Relaxed structures: HgGa4As4S

Films of HgGa4As4S with (11-20) faces were cut to different thicknesses. Each has the bulk's composition, and bare surfaces. Indices refer to the conventional cell of the ordered crystal (R3m). The in-plane lattice was held at the bulk's, and all atoms relaxed.

The (11-20) surface of HgGa4As4S (R3m), 4.0 Å film, relaxed in HSE06 (VASP):
20
Lattice="16.7751 0.0039 0 -0.9704 6.9149 0 0 0 15.0102" pbc="T T F"
As 4.007 2.205 6.098
As 10.963 0.169 6.325
As 14.075 2.595 6.379
As 6.949 4.739 6.359
S 1.11 5.444 6.377
Ga 6.133 2.619 7.127
Ga 13.169 0.523 7.2
Ga 9.141 5.059 7.288
Hg 15.745 5.817 7.379
Ga 3.244 0.323 7.457
Hg 16.23 2.359 7.631
Ga 2.759 3.781 7.553
Ga 9.626 1.601 7.722
Ga 12.684 3.981 7.811
Ga 5.647 6.076 7.883
S 1.595 1.986 8.633
As 13.59 6.052 8.631
As 7.434 1.281 8.651
As 10.478 3.626 8.685
As 3.522 5.662 8.912

The (11-20) surface of HgGa4As4S (R3m), 4.0 Å film, relaxed in PBEsol (VASP):
20
Lattice="16.7019 0 0 -0.9678 6.896 0 0 0 15.0102" pbc="T T F"
As 3.985 2.193 6.087
As 10.918 0.171 6.311
As 6.915 4.729 6.346
As 14.019 2.596 6.359
S 1.11 5.403 6.379
Ga 6.098 2.614 7.133
Ga 13.117 0.528 7.202
Ga 9.097 5.05 7.298
Hg 15.683 5.783 7.398
Ga 3.218 0.324 7.466
Ga 2.735 3.772 7.545
Hg 16.167 2.335 7.612
Ga 9.581 1.602 7.712
Ga 12.633 3.976 7.808
Ga 5.614 6.062 7.877
S 1.594 1.955 8.631
As 7.399 1.281 8.664
As 10.434 3.619 8.699
As 13.535 6.044 8.652
As 3.502 5.641 8.923

The (11-20) surface of HgGa4As4S (R3m), 4.0 Å film, relaxed in r2SCAN (VASP):
20
Lattice="16.7769 0.0078 0 -0.9689 6.904 0 0 0 15.0102" pbc="T T F"
As 4.02 2.192 6.102
As 10.964 0.18 6.334
As 14.065 2.598 6.371
As 6.953 4.73 6.363
S 1.112 5.423 6.382
Ga 6.136 2.615 7.13
Ga 13.167 0.532 7.203
Ga 9.139 5.062 7.288
Hg 15.75 5.818 7.405
Ga 3.247 0.316 7.459
Hg 16.234 2.366 7.605
Ga 2.763 3.768 7.551
Ga 9.624 1.61 7.722
Ga 12.682 3.984 7.808
Ga 5.652 6.067 7.88
As 7.437 1.278 8.648
S 1.596 1.971 8.628
As 13.581 6.05 8.639
As 10.48 3.632 8.677
As 3.535 5.644 8.908

The (11-20) surface of HgGa4As4S (R3m), 6.0 Å film, relaxed in HSE06 (VASP):
30
Lattice="16.7751 0.0039 0 -0.9704 6.9149 0 0 0 17.0205" pbc="T T F"
As 10.84 0.348 6.284
As 4.029 1.799 6.269
As 13.669 3.087 6.257
As 6.938 4.528 6.271
S 0.455 5.881 6.33
Hg 16.11 3.59 6.753
Ga 13.155 0.806 6.892
Ga 6.341 2.257 6.878
Ga 9.243 4.996 6.879
Ga 2.532 6.439 6.874
As 7.584 0.903 8.51
Ga 10.054 1.198 8.51
S 0.929 2.402 8.51
Ga 3.23 2.598 8.51
As 10.481 3.653 8.51
Ga 12.959 3.905 8.51
As 3.701 5.051 8.51
Ga 6.166 5.367 8.51
As 13.455 6.367 8.51
Hg -0.771 6.854 8.51
Ga 13.155 0.806 10.129
Ga 6.341 2.257 10.142
Ga 9.243 4.996 10.142
Ga 2.532 6.439 10.146
Hg 16.11 3.59 10.268
As 10.84 0.348 10.736
As 6.938 4.528 10.75
S 0.455 5.881 10.69
As 4.029 1.799 10.752
As 13.669 3.087 10.764

The (11-20) surface of HgGa4As4S (R3m), 6.0 Å film, relaxed in PBEsol (VASP):
30
Lattice="16.7019 0 0 -0.9678 6.896 0 0 0 17.0205" pbc="T T F"
As 10.791 0.359 6.279
As 3.998 1.799 6.262
As 13.605 3.083 6.256
As 6.895 4.521 6.261
S 0.441 5.865 6.33
Hg 16.031 3.587 6.809
Ga 13.104 0.807 6.915
Ga 6.306 2.253 6.896
Ga 9.193 4.994 6.893
Ga 2.518 6.423 6.895
As 7.56 0.89 8.51
Ga 10.029 1.183 8.51
S 0.92 2.38 8.51
Ga 3.223 2.568 8.51
As 10.434 3.641 8.51
Ga 12.905 3.878 8.51
As 3.69 5.019 8.51
Ga 6.154 5.333 8.51
As 13.416 6.336 8.51
Hg -0.733 6.801 8.51
Ga 13.104 0.807 10.105
Ga 6.306 2.253 10.125
Ga 9.193 4.994 10.127
Ga 2.518 6.423 10.126
Hg 16.031 3.587 10.212
As 10.791 0.359 10.742
S 0.441 5.865 10.69
As 3.998 1.799 10.758
As 13.605 3.083 10.765
As 6.895 4.521 10.759

The (11-20) surface of HgGa4As4S (R3m), 6.0 Å film, relaxed in r2SCAN (VASP):
30
Lattice="16.7769 0.0078 0 -0.9689 6.904 0 0 0 17.0205" pbc="T T F"
As 10.84 0.352 6.287
As 4.039 1.797 6.269
As 13.663 3.088 6.261
As 6.94 4.526 6.271
S 0.47 5.87 6.319
Hg 16.099 3.583 6.78
Ga 13.151 0.811 6.895
Ga 6.345 2.257 6.877
Ga 9.239 4.995 6.879
Ga 2.54 6.432 6.876
As 7.587 0.905 8.51
Ga 10.052 1.2 8.51
S 0.951 2.39 8.51
Ga 3.247 2.594 8.51
As 10.474 3.653 8.51
Ga 12.945 3.9 8.51
As 3.709 5.044 8.51
Ga 6.17 5.361 8.51
As 13.449 6.358 8.51
Hg -0.777 6.824 8.51
Ga 13.151 0.811 10.126
Ga 6.345 2.257 10.143
Ga 9.239 4.995 10.141
Ga 2.54 6.432 10.144
Hg 16.099 3.583 10.24
As 10.84 0.352 10.733
As 6.94 4.526 10.749
S 0.47 5.87 10.701
As 4.039 1.797 10.752
As 13.663 3.088 10.759

The (11-20) surface of HgGa4As4S (R3m), 8.0 Å film, relaxed in HSE06 (VASP):
40
Lattice="16.7751 0.0039 0 -0.9704 6.9149 0 0 0 19.0307" pbc="T T F"
As 4.035 1.795 6.227
As 13.693 3.124 6.221
As 10.816 0.366 6.262
As 6.945 4.535 6.27
S 0.477 5.811 6.267
Hg 16.107 3.47 6.925
Ga 13.082 0.894 6.978
Ga 6.298 2.303 6.977
Ga 9.212 5.051 6.994
Ga 2.479 6.485 6.973
Hg -0.879 6.855 8.149
Ga 9.979 1.295 8.391
Ga 3.169 2.696 8.352
Ga 12.926 4.04 8.376
Ga 6.083 5.451 8.399
As 7.535 0.958 8.564
S 0.907 2.376 8.585
As 10.469 3.715 8.578
As 3.64 5.119 8.593
As 13.386 6.471 8.554
As 4.125 1.662 10.438
S 0.422 5.833 10.445
As 10.954 0.257 10.453
As 13.871 3.014 10.477
As 7.05 4.416 10.467
Ga 6.569 1.993 10.632
Ga 9.494 4.753 10.64
Ga 13.411 0.583 10.654
Ga 2.684 6.154 10.678
Hg -0.394 3.397 10.882
Ga 9.698 1.593 12.037
Hg 16.592 0.012 12.106
Ga 2.964 3.028 12.057
Ga 12.597 4.351 12.052
Ga 5.813 5.76 12.054
As 7.43 1.078 12.76
S 0.962 2.353 12.763
As 10.33 3.823 12.769
As 3.55 5.253 12.804
As 13.208 6.581 12.81

The (11-20) surface of HgGa4As4S (R3m), 8.0 Å film, relaxed in PBEsol (VASP):
40
Lattice="16.7019 0 0 -0.9678 6.896 0 0 0 19.0307" pbc="T T F"
As 4 1.794 6.221
As 13.637 3.117 6.224
As 10.77 0.369 6.257
As 6.905 4.529 6.267
S 0.462 5.791 6.271
Ga 13.031 0.895 6.999
Ga 6.257 2.303 6.994
Hg 16.032 3.491 6.972
Ga 9.167 5.043 7.013
Ga 2.461 6.469 6.993
Hg -0.855 6.821 8.184
Ga 9.942 1.285 8.391
Ga 3.154 2.678 8.357
Ga 12.875 4.015 8.384
Ga 6.062 5.427 8.406
As 7.504 0.95 8.565
S 0.895 2.36 8.608
As 10.425 3.699 8.586
As 3.624 5.096 8.601
As 13.336 6.441 8.561
As 10.909 0.251 10.445
As 4.108 1.648 10.43
S 0.411 5.808 10.423
As 13.82 2.993 10.47
As 7.02 4.398 10.466
Ga 13.359 0.567 10.647
Ga 6.546 1.979 10.625
Ga 9.458 4.733 10.64
Ga 2.671 6.126 10.674
Hg -0.371 3.373 10.847
Ga 9.651 1.595 12.018
Ga 2.944 3.021 12.038
Ga 12.547 4.343 12.032
Ga 5.773 5.751 12.037
Hg 16.516 0.043 12.058
As 7.389 1.081 12.764
S 0.946 2.343 12.76
As 10.286 3.817 12.774
As 3.517 5.242 12.81
As 13.153 6.565 12.807

The (11-20) surface of HgGa4As4S (R3m), 8.0 Å film, relaxed in r2SCAN (VASP):
40
Lattice="16.7769 0.0078 0 -0.9689 6.904 0 0 0 19.0307" pbc="T T F"
As 4.04 1.807 6.226
As 13.697 3.143 6.232
As 10.807 0.386 6.264
As 6.947 4.546 6.274
S 0.507 5.763 6.25
Ga 13.071 0.914 6.967
Ga 6.301 2.313 6.969
Hg 16.097 3.383 7.01
Ga 9.21 5.061 6.988
Ga 2.487 6.485 6.963
Hg -0.891 6.782 8.1
Ga 9.974 1.309 8.396
Ga 3.185 2.702 8.357
Ga 12.913 4.052 8.385
Ga 6.088 5.456 8.405
As 13.374 6.48 8.546
As 7.536 0.972 8.559
S 0.936 2.329 8.622
As 10.463 3.727 8.575
As 3.65 5.125 8.587
As 4.135 1.673 10.444
S 0.452 5.781 10.409
As 10.947 0.275 10.456
As 13.858 3.028 10.485
As 7.051 4.424 10.472
Ga 13.397 0.6 10.646
Ga 6.573 2.004 10.626
Ga 9.49 4.761 10.635
Ga 2.701 6.154 10.674
Hg -0.406 3.33 10.931
Ga 9.695 1.609 12.043
Hg 15.613 6.835 12.02
Ga 2.971 3.033 12.067
Ga 12.586 4.366 12.063
Ga 5.816 5.765 12.062
As 7.431 1.093 12.757
S 0.992 2.311 12.781
As 10.323 3.838 12.767
As 3.555 5.259 12.804
As 13.212 6.595 12.798
